Relaxed structures from a DFT study of an O dangling bond (backed by one Si) near the interface of SiO2 on Si(110)

They can include metastable forms and reference structures, such as a clean host or a free molecule. Learned potentials proposed many of the starting structures, and made any amorphous part.

A periodic cell (H5O73Si152, net moment 1 μB), relaxed in r2SCAN:
230
Lattice="10.8886 0 0 0 11.5491 0 -0.1241 0.8352 31.0585" pbc="T T T"
Si 1.5 4.187 0.429
Si 1.549 0.398 0.63
Si 7.952 2.184 0.644
Si 7.998 6.142 0.636
Si 1.457 7.97 0.642
Si 2.874 6.086 0.717
Si 2.757 9.929 0.696
Si 6.605 0.269 0.836
Si 2.917 2.312 0.765
Si 6.716 4.185 0.846
Si 8.072 9.989 0.786
Si 6.699 8.086 0.858
Si 9.52 2.237 2.442
Si 0.042 4.152 2.38
Si 0.044 0.333 2.499
Si 9.539 6.089 2.452
Si 0.023 8 2.54
Si 9.55 9.955 2.606
Si 4.07 6.091 2.732
Si 3.998 9.93 2.696
Si 5.34 0.297 2.772
Si 4.055 2.277 2.792
Si 5.428 4.169 2.776
Si 5.396 8.033 2.781
Si 8.197 2.222 4.448
Si 1.287 4.159 4.441
Si 1.307 0.313 4.512
Si 8.207 6.073 4.454
Si 1.303 7.998 4.532
Si 8.195 9.929 4.548
Si 6.821 0.306 4.574
Si 2.647 2.237 4.622
Si 6.847 4.159 4.6
Si 2.66 6.066 4.581
Si 6.838 8.004 4.603
Si 2.65 9.919 4.589
Si 9.505 2.216 6.418
Si 10.861 4.138 6.406
Si 9.504 6.07 6.427
Si -0.022 0.287 6.458
Si 5.434 0.289 6.481
Si 4.063 2.223 6.497
Si 5.444 4.136 6.492
Si 4.062 6.061 6.479
Si -0.025 7.982 6.474
Si 5.436 7.982 6.497
Si 4.063 9.916 6.478
Si 9.51 9.918 6.489
Si 1.339 4.129 8.345
Si 1.347 0.279 8.383
Si 6.778 0.278 8.405
Si 2.709 2.201 8.412
Si 8.146 2.197 8.355
Si 6.782 4.128 8.416
Si 2.712 6.045 8.402
Si 8.142 6.049 8.358
Si 1.348 7.976 8.395
Si 6.774 7.976 8.428
Si 2.714 9.896 8.412
Si 8.141 9.895 8.405
Si 4.057 2.188 10.337
Si 9.506 2.186 10.278
Si -0.022 4.112 10.272
Si 5.424 4.109 10.338
Si 4.06 6.039 10.334
Si 9.505 6.044 10.278
Si -0.011 7.958 10.325
Si 9.51 9.883 10.319
Si -0.017 11.805 10.31
Si 5.422 11.807 10.33
Si 5.425 7.96 10.36
Si 4.059 9.887 10.351
Si 2.682 2.167 12.245
Si 8.145 2.167 12.204
Si 1.331 4.106 12.204
Si 8.149 6.029 12.203
Si 8.161 9.866 12.248
Si 1.328 11.789 12.247
Si 6.79 11.786 12.24
Si 6.789 4.103 12.251
Si 2.701 6.023 12.253
Si 1.336 7.952 12.269
Si 6.783 7.959 12.289
Si 2.701 9.87 12.283
Si 4.071 2.143 14.139
Si 9.522 2.152 14.104
Si -0.026 4.084 14.123
Si 9.502 6.028 14.118
Si 5.413 4.071 14.166
Si 4.079 6.027 14.166
Si -0.011 7.938 14.209
Si 5.412 7.952 14.224
Si 9.495 9.848 14.189
Si 4.033 9.866 14.24
Si -0.022 11.772 14.18
Si 5.419 11.776 14.153
Si 1.461 4.056 15.947
Si 8.204 2.136 16.027
Si 8.061 6.008 15.967
Si 2.775 2.113 16.083
Si 6.792 4.041 16.064
Si 2.717 6.013 16.072
Si 8.069 9.835 16.073
Si 1.322 11.801 16.121
Si 6.781 11.794 16.061
Si 1.309 7.922 16.18
Si 6.675 7.93 16.218
Si 2.679 9.858 16.205
Si 0.146 4.114 17.822
Si 9.499 5.884 17.771
Si 9.617 2.254 17.929
Si 4.129 2.124 18.026
Si 5.469 4.048 18.025
Si 4.014 5.89 18.032
Si 10.702 7.878 18.031
Si 9.424 9.871 17.969
Si -0.062 11.741 18.049
Si 5.484 11.747 18.024
Si 5.245 7.872 18.207
Si 3.996 9.936 18.207
O 8.584 2.716 19.126
O 8.55 5.474 19.055
H 3.22 2.132 19.211
O 0.954 4.234 19.256
O 6.512 11.698 19.305
O 6.369 4.071 19.408
O 3.128 5.712 19.403
O 8.548 9.996 19.36
O 0.833 11.489 19.401
O 6.061 7.621 19.622
O 3.139 10.275 19.581
Si 7.961 4.105 19.701
Si 1.879 5.127 20.25
Si 0.32 7.781 20.33
Si 7.47 10.802 20.258
Si 1.747 10.572 20.386
O 1.115 9.13 20.742
O 1.061 6.409 20.806
H 9.883 7.818 20.964
Si 6.078 8.175 21.145
O 6.623 9.697 21.066
O 8.367 4.152 21.226
O 8.181 11.812 21.297
O 2.347 4.162 21.447
O 4.604 8.231 21.814
O 1.844 11.386 21.757
O 6.961 7.212 22.102
O 4.829 3.788 22.247
O 6.659 2.011 22.601
Si 3.263 3.455 22.57
O 3.07 1.841 22.687
Si 8.67 4.631 22.723
Si 7.71 0.808 22.757
O 9.143 6.181 22.828
Si 1.889 0.78 23.076
Si 6.034 3.346 23.253
O 9.865 3.728 23.285
Si 8.062 7.297 23.315
O 0.599 1.711 23.369
Si 4.448 8.307 23.437
O 8.375 8.895 23.439
O 7.238 4.409 23.466
O 6.946 11.174 23.509
O 8.967 1.26 23.635
O 3.196 9.219 23.81
Si 10.139 2.306 23.999
O 4.241 6.807 24.013
O 2.934 4.026 24.052
O 5.803 8.95 24.076
Si 7.204 9.751 24.198
O 2.015 11.389 24.38
O 5.341 3.122 24.705
O 7.731 6.867 24.851
Si 2.248 9.879 24.968
Si 3.948 3.722 25.294
O 0.995 8.961 25.301
Si 3.675 6.58 25.53
O 10.122 2.563 25.599
O 2.092 6.747 25.576
O 7.606 10.043 25.735
O 10.189 7.257 25.776
Si 8.796 6.527 26.049
O 8.993 4.916 26.071
O 4.175 5.126 26.054
O 3.312 2.609 26.258
Si 0.829 7.502 26.335
O 3.121 10.063 26.347
H 6.271 12.154 26.294
O 4.385 7.716 26.431
Si 9.481 3.528 26.738
Si 6.725 10.867 26.828
Si 4.145 9.134 27.157
O 5.519 9.933 27.288
O 8.174 2.838 27.438
O 8.136 7.079 27.429
O 0.725 6.06 27.483
O 1.376 1.448 27.619
Si 2.638 2.443 27.703
O 1.09 8.414 27.701
O 10.505 3.759 27.964
O 7.556 11.105 28.192
O 2.197 3.886 28.287
Si 0.815 4.785 28.387
O 9.913 12.164 28.401
O 9.724 9.548 28.492
O 3.697 1.673 28.677
O 3.791 8.753 28.704
Si 7.517 3.391 28.8
O 7.512 4.99 28.814
Si 7.479 6.589 28.798
Si 0.407 9.272 28.825
Si 0.586 12.235 28.786
O 5.972 2.934 28.896
O 5.944 7.101 28.937
Si 8.979 10.931 28.87
O 1.145 10.725 28.979
Si 4.808 2.19 29.709
Si 4.784 7.945 29.681
O 0.655 5.064 30.02
O 8.34 2.899 30.131
O 8.341 7.085 30.107
O 0.708 1.438 30.225
O 0.48 8.607 30.316
O 8.847 10.968 30.488
O 5.486 0.991 30.571
O 3.862 6.943 30.563
H 3.595 10.769 30.631
O 4.042 3.182 30.744
O 5.525 9.014 30.654
H 5.638 5.058 30.775

A periodic cell (H5O73Si152, charge -1), relaxed in HSE06:
230
Lattice="10.8886 0 0 0 11.5491 0 -0.1241 0.8352 31.0585" pbc="T T T"
Si 1.512 4.188 0.45
Si 1.554 0.394 0.675
Si 7.946 2.196 0.679
Si 2.874 6.095 0.734
Si 7.991 6.146 0.662
Si 1.467 7.971 0.676
Si 2.755 9.934 0.742
Si 2.911 2.313 0.794
Si 8.056 9.989 0.813
Si 6.609 0.274 0.859
Si 6.716 4.188 0.879
Si 6.699 8.081 0.888
Si 0.04 4.16 2.396
Si 0.034 0.34 2.527
Si 9.524 2.239 2.468
Si 9.541 6.087 2.469
Si 0.015 8.006 2.557
Si 9.551 9.954 2.621
Si 4.075 6.086 2.747
Si 4.007 9.929 2.731
Si 5.339 0.304 2.792
Si 4.062 2.277 2.814
Si 5.424 4.176 2.804
Si 5.389 8.036 2.803
Si 1.307 0.313 4.533
Si 8.197 2.229 4.469
Si 1.288 4.159 4.456
Si 8.205 6.078 4.469
Si 1.304 7.998 4.545
Si 6.827 0.306 4.588
Si 2.642 2.245 4.634
Si 6.853 4.158 4.618
Si 2.655 6.073 4.589
Si 6.842 8.002 4.615
Si 2.644 9.927 4.607
Si 8.191 9.934 4.559
Si 9.508 2.216 6.431
Si 10.857 4.146 6.415
Si 9.506 6.07 6.435
Si -0.027 0.295 6.47
Si 5.432 0.296 6.486
Si 4.065 2.223 6.502
Si 5.44 4.143 6.5
Si 4.064 6.061 6.48
Si 5.433 7.987 6.502
Si 10.861 7.989 6.481
Si 4.066 9.915 6.486
Si 9.512 9.918 6.496
Si 1.343 4.129 8.345
Si 1.351 0.278 8.386
Si 6.778 0.279 8.407
Si 2.707 2.207 8.411
Si 8.14 2.204 8.358
Si 6.782 4.129 8.418
Si 2.71 6.051 8.4
Si 8.137 6.056 8.359
Si 1.352 7.976 8.394
Si 6.775 7.977 8.429
Si 2.714 9.902 8.414
Si 8.136 9.902 8.403
Si 4.058 2.19 10.332
Si 9.508 2.188 10.273
Si -0.024 4.118 10.266
Si 5.42 4.115 10.333
Si 4.062 6.041 10.328
Si 9.506 6.045 10.271
Si -0.012 7.964 10.316
Si 4.062 9.887 10.347
Si 9.512 9.884 10.311
Si -0.02 11.81 10.303
Si 5.419 11.813 10.325
Si 5.422 7.965 10.356
Si 2.677 2.173 12.231
Si 8.143 2.172 12.193
Si 1.33 4.109 12.194
Si 6.79 4.105 12.237
Si 2.698 6.029 12.241
Si 8.149 6.034 12.193
Si 8.161 9.87 12.235
Si 1.329 11.788 12.235
Si 6.793 11.786 12.229
Si 1.338 7.954 12.256
Si 6.786 7.96 12.28
Si 2.7 9.876 12.272
Si 4.073 2.143 14.116
Si 9.525 2.152 14.087
Si -0.029 4.089 14.109
Si 5.409 4.076 14.144
Si 4.079 6.031 14.15
Si 9.503 6.031 14.104
Si 5.419 11.779 14.137
Si -0.012 7.942 14.191
Si 5.412 7.957 14.211
Si 9.495 9.848 14.173
Si 4.034 9.866 14.223
Si -0.024 11.774 14.161
Si 1.467 4.056 15.926
Si 8.205 2.138 16.006
Si 6.798 4.041 16.03
Si 8.06 6.014 15.95
Si 6.783 11.794 16.042
Si 2.777 2.114 16.055
Si 2.716 6.017 16.053
Si 8.067 9.836 16.053
Si 1.326 11.801 16.096
Si 1.306 7.922 16.16
Si 6.672 7.931 16.206
Si 2.676 9.858 16.183
Si 9.501 5.88 17.747
Si 0.153 4.117 17.798
Si 9.625 2.257 17.899
Si 9.422 9.88 17.946
Si 4.138 2.124 17.99
Si 5.479 4.045 17.982
Si 4.02 5.882 18.006
Si 10.692 7.88 18.008
Si -0.058 11.746 18.018
Si 5.48 11.743 18
Si 5.235 7.873 18.194
Si 3.987 9.94 18.184
O 8.566 5.463 19.04
O 8.607 2.714 19.111
H 3.236 2.144 19.178
O 0.955 4.235 19.236
O 8.553 10.02 19.339
O 6.492 11.682 19.294
O 6.383 4.06 19.362
O 3.146 5.677 19.38
O 0.828 11.499 19.376
O 6.036 7.623 19.618
O 3.132 10.291 19.558
Si 7.968 4.097 19.672
Si 1.888 5.12 20.224
Si 7.464 10.801 20.24
Si 0.33 7.78 20.299
Si 1.738 10.581 20.358
O 1.116 9.134 20.702
O 1.089 6.417 20.767
H 9.904 7.803 20.958
O 6.639 9.684 21.049
Si 6.076 8.173 21.14
O 8.34 4.141 21.206
O 8.157 11.814 21.287
O 2.338 4.162 21.435
O 1.812 11.384 21.738
O 4.611 8.24 21.821
O 6.954 7.208 22.099
O 4.805 3.755 22.241
O 6.636 1.988 22.616
Si 3.238 3.444 22.562
O 3.024 1.835 22.677
Si 8.64 4.61 22.704
Si 7.691 0.789 22.753
O 9.12 6.155 22.814
Si 1.854 0.764 23.066
Si 6.008 3.326 23.249
O 9.825 3.699 23.271
Si 8.056 7.28 23.312
O 0.565 1.688 23.379
O 7.208 4.393 23.444
Si 4.453 8.307 23.442
O 8.379 8.874 23.431
O 6.938 11.146 23.492
O 8.943 1.238 23.639
O 3.207 9.225 23.816
Si 10.106 2.29 24.004
O 2.92 4.017 24.042
O 4.226 6.812 24.014
O 5.814 8.928 24.079
Si 7.212 9.732 24.191
O 1.993 11.369 24.362
O 5.317 3.113 24.701
O 7.747 6.859 24.853
Si 2.245 9.869 24.97
Si 3.928 3.72 25.289
O 1.002 8.944 25.305
Si 3.667 6.583 25.532
O 10.087 2.565 25.599
O 2.087 6.736 25.592
O 7.631 10.037 25.715
O 10.192 7.251 25.806
O 4.169 5.125 26.036
O 8.986 4.917 26.084
Si 8.796 6.526 26.067
O 3.287 2.618 26.258
O 3.118 10.063 26.343
H 6.345 12.17 26.284
Si 0.832 7.495 26.363
O 4.376 7.719 26.43
Si 9.476 3.534 26.753
Si 6.76 10.868 26.812
Si 4.157 9.145 27.149
O 5.523 9.958 27.224
O 8.127 7.074 27.442
O 8.183 2.85 27.476
O 0.739 6.075 27.512
O 1.38 1.456 27.663
Si 2.641 2.452 27.719
O 1.101 8.425 27.711
O 10.521 3.775 27.953
O 7.582 11.067 28.18
O 2.205 3.9 28.287
Si 0.826 4.794 28.407
O 9.923 12.151 28.443
O 9.748 9.542 28.518
O 3.72 1.696 28.672
O 3.832 8.783 28.7
Si 7.522 3.403 28.837
O 7.503 4.998 28.826
Si 7.477 6.594 28.822
Si 0.596 12.231 28.827
O 5.98 2.944 28.928
Si 0.429 9.274 28.851
Si 8.988 10.913 28.897
O 5.947 7.114 28.952
O 1.163 10.726 28.994
Si 4.811 2.2 29.734
Si 4.791 7.961 29.699
O 0.671 5.057 30.034
O 8.336 7.077 30.129
O 8.343 2.922 30.165
O 0.717 1.423 30.264
O 0.509 8.615 30.336
O 8.817 10.942 30.502
O 5.488 1.004 30.592
O 3.847 6.969 30.562
O 5.53 9.016 30.678
H 3.592 10.767 30.677
O 4.027 3.175 30.761
H 5.632 5.068 30.813

A periodic cell (H5O73Si152, net moment 1 μB), relaxed in HSE06:
230
Lattice="10.8886 0 0 0 11.5491 0 -0.1241 0.8352 31.0585" pbc="T T T"
Si 1.527 4.089 0.547
Si 1.517 0.311 0.645
Si 7.933 2.158 0.659
Si 2.868 6.04 0.702
Si 7.965 6.08 0.655
Si 1.445 7.895 0.687
Si 2.734 9.862 0.736
Si 2.916 2.199 0.792
Si 8.064 9.929 0.823
Si 6.626 0.213 0.859
Si 6.681 4.131 0.872
Si 6.691 8.03 0.878
Si 0.032 4.112 2.444
Si 0.017 0.294 2.511
Si 9.509 2.196 2.457
Si 9.525 6.036 2.462
Si -0.003 7.955 2.56
Si 9.546 9.906 2.629
Si 4.075 6.038 2.716
Si 4 9.88 2.719
Si 5.347 0.248 2.787
Si 4.062 2.208 2.809
Si 5.408 4.12 2.803
Si 5.386 7.99 2.793
Si 1.298 0.279 4.518
Si 8.189 2.193 4.464
Si 1.29 4.125 4.481
Si 8.194 6.04 4.466
Si 1.3 7.961 4.538
Si 6.824 0.267 4.59
Si 2.638 2.205 4.628
Si 6.843 4.119 4.613
Si 2.655 6.041 4.568
Si 6.835 7.967 4.61
Si 2.637 9.893 4.596
Si 8.186 9.896 4.564
Si 9.504 2.193 6.426
Si 10.852 4.124 6.429
Si 9.501 6.048 6.432
Si 5.426 0.274 6.485
Si 10.857 0.272 6.46
Si 4.061 2.201 6.497
Si 5.434 4.121 6.495
Si 4.061 6.04 6.465
Si 5.428 7.967 6.497
Si 10.858 7.966 6.475
Si 4.06 9.895 6.478
Si 9.511 9.894 6.495
Si 1.348 0.271 8.377
Si 6.776 0.272 8.404
Si 2.703 2.199 8.406
Si 8.136 2.196 8.353
Si 1.341 4.122 8.353
Si 6.779 4.122 8.412
Si 2.707 6.044 8.386
Si 8.133 6.049 8.358
Si 1.349 7.968 8.388
Si 6.773 7.971 8.422
Si 2.709 9.894 8.407
Si 8.133 9.894 8.4
Si 4.057 2.197 10.325
Si 9.506 2.194 10.269
Si -0.028 4.126 10.272
Si 5.418 4.122 10.326
Si 4.061 6.048 10.312
Si 9.504 6.052 10.271
Si -0.015 7.971 10.311
Si 5.42 7.973 10.349
Si 4.06 9.894 10.339
Si 9.511 9.892 10.306
Si -0.022 11.818 10.296
Si 5.416 11.82 10.322
Si 2.677 2.196 12.225
Si 8.141 2.193 12.189
Si 1.331 4.131 12.198
Si 6.789 4.125 12.231
Si 2.697 6.052 12.223
Si 8.146 6.053 12.195
Si 1.336 7.975 12.249
Si 8.159 9.894 12.229
Si 1.331 11.812 12.227
Si 6.791 11.809 12.226
Si 6.787 7.982 12.271
Si 2.698 9.897 12.264
Si 4.07 2.181 14.111
Si 9.523 2.19 14.085
Si -0.027 4.123 14.116
Si 5.409 4.112 14.138
Si 4.083 6.069 14.125
Si 9.502 6.06 14.109
Si 5.418 11.82 14.136
Si -0.019 7.975 14.181
Si 5.418 7.994 14.202
Si 4.038 9.901 14.212
Si 9.499 9.888 14.162
Si -0.024 11.813 14.152
Si 1.463 4.105 15.94
Si 2.772 2.163 16.05
Si 8.209 2.199 16.011
Si 6.787 4.093 16.034
Si 2.714 6.067 16.019
Si 8.069 6.053 15.968
Si 8.075 9.904 16.041
Si 6.784 11.853 16.042
Si 1.298 7.967 16.147
Si 1.327 11.847 16.086
Si 6.702 7.987 16.186
Si 2.668 9.897 16.161
Si 0.173 4.194 17.836
Si 9.498 5.937 17.783
Si 9.636 2.332 17.905
Si 9.415 9.968 17.942
Si 4.125 2.18 17.988
Si 5.461 4.105 17.986
Si 4.031 5.975 17.956
Si 10.67 7.963 17.989
Si -0.047 11.825 18.016
Si 5.458 11.794 17.985
Si 3.986 9.978 18.146
Si 5.274 7.937 18.154
O 8.601 2.761 19.116
O 8.587 5.509 19.096
H 3.223 2.193 19.176
O 0.991 4.338 19.274
O 3.102 5.911 19.308
O 8.542 10.111 19.337
O 6.426 11.704 19.313
O 6.375 4.122 19.364
O 0.858 11.62 19.376
O 3.126 10.305 19.527
O 6.068 7.67 19.59
Si 7.958 4.137 19.685
Si 1.895 5.324 20.192
Si 7.432 10.851 20.24
Si 0.276 7.923 20.273
Si 1.757 10.667 20.329
O 1.057 9.27 20.714
O 1.039 6.569 20.755
H 9.847 7.942 20.929
Si 6.109 8.187 21.115
O 6.666 9.703 21.078
O 8.291 4.132 21.239
O 8.075 11.892 21.294
O 2.468 4.508 21.45
O 1.924 11.457 21.72
O 4.635 8.236 21.797
O 6.981 7.212 22.086
O 4.919 3.962 22.338
O 3.05 2.099 22.353
Si 3.326 3.684 22.51
Si 8.707 4.605 22.703
Si 7.678 0.828 22.784
O 6.586 2.008 22.773
O 9.175 6.159 22.784
Si 2.034 0.983 22.913
O 9.932 3.715 23.235
Si 8.105 7.277 23.275
O 0.657 1.676 23.399
Si 6.06 3.411 23.359
Si 4.463 8.343 23.402
O 8.412 8.868 23.431
O 8.995 1.275 23.574
O 7.336 4.384 23.556
O 6.994 11.157 23.555
O 3.244 9.316 23.776
Si 10.174 2.293 23.963
O 2.918 4.042 24.044
O 4.103 6.878 24.002
O 5.836 8.91 24.051
Si 7.239 9.713 24.192
O 2.615 11.789 24.24
O 0.806 10.043 24.691
O 5.327 3.269 24.806
O 7.839 6.849 24.834
Si 2.438 10.278 24.782
Si 3.884 3.792 25.329
Si 3.598 6.696 25.533
O 10.111 2.537 25.57
O 2.002 6.965 25.639
O 7.618 9.945 25.743
O 10.281 7.112 25.954
O 9.023 4.865 26.127
O 3.992 5.226 26.077
Si 8.797 6.465 26.085
H 6.665 0.71 26.283
O 3.257 2.677 26.298
O 2.914 10.031 26.305
O 4.37 7.826 26.377
Si 9.463 3.441 26.748
Si 0.808 7.042 26.723
Si 6.795 10.89 26.781
O 5.35 10.241 26.987
Si 4.107 9.254 27.084
O 8.11 7.026 27.434
O 8.154 2.785 27.45
O 1.394 1.298 27.606
Si 2.665 2.28 27.735
O 0.931 5.783 27.705
O 1.015 8.321 27.674
O 10.501 3.616 27.978
O 7.514 10.886 28.225
O 9.893 12.023 28.386
O 2.194 3.628 28.498
O 9.703 9.425 28.537
O 3.769 1.496 28.622
Si 0.821 4.472 28.61
O 3.875 8.877 28.64
O 7.399 4.943 28.741
Si 7.473 3.348 28.808
Si 7.416 6.539 28.8
Si 0.569 12.113 28.78
O 5.951 2.84 28.894
O 5.903 7.112 28.89
Si 0.378 9.177 28.866
O 1.137 10.606 28.945
Si 8.95 10.808 28.906
Si 4.814 2.059 29.715
Si 4.763 7.973 29.654
O 8.318 2.913 30.132
O 8.289 6.982 30.105
O 0.703 1.318 30.206
O 0.58 4.851 30.164
O 0.509 8.496 30.322
O 3.759 6.988 30.454
O 8.833 10.887 30.508
O 5.523 0.894 30.578
O 4.002 3.028 30.721
O 5.519 8.974 30.666
H 3.554 10.699 30.656
H 5.594 5.019 30.803

A periodic cell (H5O73Si152, charge +1), relaxed in HSE06:
230
Lattice="10.8886 0 0 0 11.5491 0 -0.1241 0.8352 31.0585" pbc="T T T"
Si 1.519 4.089 0.519
Si 1.521 0.315 0.614
Si 7.935 2.155 0.64
Si 7.962 6.084 0.63
Si 1.443 7.899 0.646
Si 2.87 6.034 0.68
Si 2.739 9.86 0.706
Si 6.619 0.216 0.844
Si 2.922 2.202 0.774
Si 6.678 8.039 0.846
Si 8.068 9.931 0.788
Si 6.679 4.136 0.854
Si 9.506 2.199 2.441
Si 0.033 4.108 2.424
Si 9.52 6.043 2.445
Si 0.024 0.288 2.489
Si 0.004 7.952 2.535
Si 9.541 9.909 2.607
Si 4.069 6.046 2.702
Si 3.991 9.884 2.698
Si 5.347 0.242 2.777
Si 4.059 2.215 2.798
Si 5.413 4.117 2.788
Si 5.39 7.988 2.778
Si 8.191 2.187 4.446
Si 8.199 6.037 4.449
Si 1.295 0.282 4.499
Si 1.286 4.13 4.461
Si 1.295 7.966 4.52
Si 8.191 9.891 4.547
Si 6.819 0.271 4.58
Si 2.641 2.199 4.619
Si 6.84 4.127 4.604
Si 2.66 6.035 4.557
Si 6.83 7.973 4.6
Si 2.642 9.885 4.585
Si -0.026 0.264 6.449
Si 9.499 2.199 6.412
Si 10.857 4.117 6.415
Si 9.498 6.053 6.421
Si 5.43 0.267 6.48
Si 4.057 2.205 6.492
Si 5.438 4.115 6.49
Si 4.057 6.046 6.46
Si -0.026 7.959 6.465
Si 5.431 7.961 6.492
Si 4.055 9.899 6.473
Si 9.507 9.899 6.484
Si 8.144 2.187 8.348
Si 1.335 4.127 8.347
Si 1.341 0.277 8.374
Si 6.773 0.275 8.402
Si 2.706 2.192 8.405
Si 6.777 4.125 8.41
Si 2.709 6.038 8.383
Si 8.14 6.041 8.352
Si 1.342 7.974 8.387
Si 6.77 7.975 8.422
Si 2.711 9.888 8.405
Si 8.14 9.886 8.397
Si 4.054 2.2 10.328
Si 9.502 2.199 10.271
Si -0.022 4.118 10.273
Si 5.423 4.114 10.329
Si 4.057 6.052 10.314
Si 9.5 6.056 10.275
Si -0.013 7.965 10.316
Si 4.054 9.899 10.344
Si 9.505 9.896 10.311
Si -0.018 11.81 10.301
Si 5.421 11.812 10.325
Si 5.425 7.966 10.352
Si 2.683 2.187 12.234
Si 8.143 2.188 12.194
Si 1.331 4.133 12.202
Si 6.785 4.128 12.241
Si 2.702 6.045 12.229
Si 8.147 6.048 12.198
Si 8.16 9.888 12.238
Si 1.327 11.815 12.236
Si 6.785 11.814 12.236
Si 1.333 7.977 12.259
Si 6.782 7.986 12.282
Si 2.703 9.889 12.275
Si 4.067 2.184 14.127
Si 9.519 2.193 14.092
Si -0.023 4.117 14.122
Si 4.081 6.07 14.135
Si 9.498 6.063 14.116
Si 5.412 4.106 14.154
Si -0.016 7.968 14.194
Si 5.421 7.987 14.217
Si 4.033 9.902 14.231
Si 9.497 9.89 14.175
Si -0.021 11.809 14.166
Si 5.42 11.811 14.151
Si 1.46 4.107 15.95
Si 8.212 2.194 16.02
Si 8.067 6.048 15.97
Si 2.717 6.063 16.029
Si 2.774 2.157 16.07
Si 6.783 4.092 16.054
Si 8.079 9.894 16.054
Si 1.322 11.848 16.102
Si 6.786 11.853 16.053
Si 1.292 7.967 16.169
Si 6.697 7.987 16.207
Si 2.668 9.893 16.18
Si 9.496 5.939 17.791
Si 9.633 2.327 17.922
Si 0.173 4.188 17.853
Si 4.126 2.176 18.009
Si 5.46 4.104 18.018
Si 4.027 5.977 17.974
Si 10.673 7.952 18.015
Si 9.417 9.959 17.963
Si -0.046 11.817 18.041
Si 5.467 11.79 18.001
Si 5.27 7.936 18.185
Si 3.985 9.981 18.171
O 8.578 2.763 19.102
O 8.568 5.508 19.079
H 3.214 2.173 19.187
O 0.993 4.335 19.277
O 3.079 5.918 19.302
O 8.533 10.09 19.338
O 6.451 11.706 19.303
O 6.373 4.126 19.387
O 0.87 11.611 19.377
O 3.13 10.318 19.534
O 6.055 7.672 19.607
Si 7.96 4.139 19.706
Si 1.896 5.313 20.217
Si 0.28 7.918 20.318
Si 7.436 10.846 20.259
Si 1.767 10.675 20.364
O 1.072 9.264 20.701
O 1.029 6.553 20.768
H 9.842 7.946 20.948
Si 6.087 8.192 21.147
O 6.648 9.707 21.072
O 8.346 4.135 21.238
O 8.1 11.888 21.285
O 2.489 4.486 21.443
O 1.928 11.473 21.727
O 4.611 8.25 21.802
O 6.977 7.209 22.082
O 4.936 3.954 22.323
O 3.077 2.081 22.354
Si 3.347 3.658 22.515
O 6.621 2.016 22.74
Si 8.735 4.612 22.719
Si 7.711 0.834 22.783
O 9.175 6.173 22.783
Si 2.077 0.959 22.971
Si 6.08 3.405 23.345
O 9.961 3.731 23.253
Si 8.095 7.282 23.28
O 0.708 1.707 23.413
Si 4.419 8.38 23.418
O 8.392 8.871 23.433
O 9.032 1.293 23.549
O 7.351 4.386 23.541
O 7.021 11.172 23.554
O 3.202 9.314 23.8
Si 10.216 2.293 23.963
O 2.944 4.041 24.041
O 4.125 6.886 24
O 5.821 8.937 24.032
Si 7.227 9.723 24.196
O 2.695 11.772 24.252
O 0.751 9.981 24.745
O 5.354 3.256 24.792
O 7.823 6.841 24.833
Si 2.283 10.258 24.795
Si 3.918 3.799 25.32
Si 3.615 6.695 25.525
O 10.123 2.536 25.572
O 2.014 6.906 25.634
O 7.583 9.95 25.753
O 10.275 7.102 25.937
O 9.007 4.861 26.127
O 4.042 5.227 26.067
Si 8.797 6.463 26.07
O 3.291 2.694 26.303
O 2.924 10.07 26.312
H 6.573 12.244 26.285
O 4.359 7.825 26.393
Si 9.466 3.441 26.734
Si 0.81 7.059 26.684
Si 6.756 10.884 26.793
Si 4.063 9.261 27.077
O 5.36 10.187 27.105
O 8.157 2.784 27.447
O 8.113 7.023 27.427
O 1.403 1.317 27.595
Si 2.671 2.299 27.719
O 0.902 5.814 27.711
O 1.021 8.324 27.657
O 10.495 3.62 27.976
O 7.52 10.934 28.222
O 9.904 12.045 28.379
O 2.192 3.645 28.493
O 9.702 9.44 28.535
O 3.756 1.513 28.636
Si 0.816 4.49 28.581
O 3.818 8.846 28.646
Si 7.486 3.35 28.797
O 7.407 4.945 28.776
Si 7.417 6.544 28.783
Si 0.384 9.186 28.828
Si 0.58 12.12 28.752
O 5.966 2.84 28.911
O 5.905 7.109 28.897
Si 8.957 10.83 28.877
O 1.139 10.616 28.958
Si 4.745 7.968 29.624
Si 4.815 2.065 29.705
O 8.33 2.912 30.131
O 8.289 6.999 30.098
O 0.709 1.325 30.193
O 0.573 4.847 30.155
O 0.51 8.498 30.298
O 3.777 6.964 30.463
O 8.841 10.91 30.494
O 5.506 0.893 30.584
H 3.574 10.71 30.64
O 4.024 3.041 30.733
O 5.493 8.969 30.659
H 5.581 5.014 30.799
